Relaxed surfaces of Ca2CrRe2O12 (P21)

Miller indices refer to the conventional cell with roughly a = 7.3 Å, b = 7.3 Å, c = 10.7 Å, beta = 90.3°. A slab's termination, or an adsorbate's site, needn't be the most stable one. Unless it was free, the lattice is the bulk crystal's, which may come from another functional.

A (001) slab (4 Ca, 2 Cr, 24 O and 4 Re atoms), relaxed in r2SCAN with the first 20 atoms held:
34
Lattice="7.2762 0 0 0 7.3918 0 0 0 27.8665" pbc="T T F"
Ca 0.698 6.037 11.544
O 0.353 3.584 11.773
O 3.592 3.736 11.837
O 1.073 0.994 11.855
O 5.732 1.679 11.988
O 3.076 6.476 12.054
Re 4.263 5.236 12.337
Cr 7.252 2.132 12.411
O 0.632 5.915 13.828
O 3.333 1.492 13.862
O 0.085 2.219 14.039
O 4.66 5.188 14.005
Re 3.73 1.54 15.529
Cr 0.741 5.828 15.455
O 4.917 2.781 15.812
O 2.26 5.375 15.878
O 4.401 0.04 16.029
O 6.92 4.69 16.011
O 0.364 7.28 16.093
Ca 0.019 2.341 16.322
O 2.249 3.956 7.195
Re 2.736 4.038 8.818
O 4.323 4.666 8.901
O 2.73 2.421 9.512
O 1.689 5.146 9.694
O 5.663 5.675 11.446
Ca 3.36 1.469 11.488
O 2.33 1.979 16.421
Ca 4.633 5.164 16.378
O 6.304 1.45 18.172
O 5.263 6.117 18.354
Re 5.257 0.342 19.048
O 3.669 0.97 18.966
O 5.744 0.261 20.671
